Relaxed point defects in PdPt5 (P4/mmm)

Each is one defect in a periodic cell, named by the atoms that it adds and removes. Nearby atoms may have rearranged, and its site needn't be the most stable one. Unless it was free, the lattice is the bulk crystal's, which may come from another functional.

One interstitial C atom (CPd4Pt20), relaxed in r2SCAN with the lattice free:
25
Lattice="5.607 0 0 5.607 5.607 0 -14.0174 -14.0174 11.8915" pbc="T T T"
C 1.403 1.401 0.001
Pd 2.839 2.836 0.001
Pd 5.575 2.836 0.001
Pd 5.575 5.573 0.001
Pd 8.446 5.573 0.001
Pt -1.4 -1.402 2.029
Pt 1.403 1.401 2.022
Pt 1.403 -1.402 2.065
Pt 4.207 1.401 2.065
Pt -2.8 -2.802 4.001
Pt -0.001 -2.802 4.001
Pt -0.001 -0.003 4.001
Pt 2.807 -0.003 4.001
Pt -4.204 -7.009 5.947
Pt -4.204 -4.206 5.937
Pt -1.4 -4.206 5.947
Pt -7.007 -7.009 5.956
Pt -8.411 -8.413 7.892
Pt -5.603 -8.413 7.892
Pt -5.603 -5.605 7.892
Pt -2.804 -5.605 7.892
Pt -7.007 -9.813 9.828
Pt -4.204 -7.009 9.828
Pt -9.811 -9.813 9.865
Pt -7.007 -7.009 9.872
